Relaxed point defects in MgCN2 (R-3m)

Each is one defect in a periodic cell, named by the atoms that it adds and removes. Nearby atoms may have rearranged, and its site needn't be the most stable one. Unless it was free, the lattice is the bulk crystal's, which may come from another functional.

Mg in place of one N atom (C18Mg19N35, charge -1), loosely relaxed in r2SCAN+rVV10:
72
Lattice="4.8731 8.4405 0 -4.8731 8.4405 0 3.2488 1.8757 9.4135" pbc="T T T"
Mg -0.02 5.73 0.008
Mg 3.283 5.72 0.036
Mg -3.253 5.793 0.014
Mg 1.64 8.733 0.066
N -0.006 2.036 1.037
N 1.619 4.828 1.138
N 0.052 7.642 1.098
N 3.227 7.642 1.09
N -3.254 7.689 1.081
N -1.628 10.478 1.125
N -1.627 4.869 1.154
N 1.637 10.604 1.217
N 0.011 13.305 1.197
C -0.005 1.891 2.252
C -3.236 7.511 2.296
C 0.021 7.515 2.321
C 3.22 7.49 2.312
C -1.592 10.356 2.338
C 1.62 4.681 2.359
C 1.598 10.423 2.418
C 3.244 13.139 2.37
C 0.008 13.172 2.427
N -0.006 7.387 3.541
N 3.204 7.35 3.532
N 4.868 10.188 3.469
N 1.661 15.79 3.519
N 1.617 4.539 3.576
N -1.558 10.231 3.561
N 1.563 10.225 3.629
N 0.004 13.036 3.644
N 3.247 12.97 3.586
Mg -3.149 9.283 4.469
Mg 3.143 9.275 4.506
Mg 1.62 6.429 4.704
Mg -0.008 9.267 4.72
Mg 4.866 12.043 4.711
Mg 3.241 14.874 4.69
Mg 3.187 3.601 4.828
Mg 4.879 6.542 4.906
Mg 1.688 12.036 4.857
N -0.007 5.559 5.825
N -1.65 8.319 5.803
N 1.623 8.301 5.814
N 1.477 2.593 5.894
N 3.186 5.478 5.871
N 3.393 11.026 5.916
N -0.016 11.096 5.851
N 1.695 13.921 5.89
Mg 4.879 9.603 6.412
C -0.007 5.703 7.045
C -1.643 8.449 7.024
C 1.638 8.45 7.032
C 3.196 5.61 7.093
C 4.885 7.592 7.132
C 0 11.262 7.064
C 3.85 11.308 7.147
C 5.902 11.318 7.13
C 1.678 14.051 7.113
N 4.893 8.407 8.077
N 3.23 17.015 8.245
N 3.183 5.733 8.313
N 1.655 8.593 8.251
N 0.018 11.427 8.275
N 3.337 11.465 8.33
N 6.436 11.458 8.303
N 1.693 14.16 8.335
N 4.867 14.293 8.262
Mg 3.186 2.069 9.282
Mg 1.7 10.516 9.293
Mg 1.589 4.813 9.374
Mg 4.876 4.822 9.388
Mg 3.29 13.262 9.41
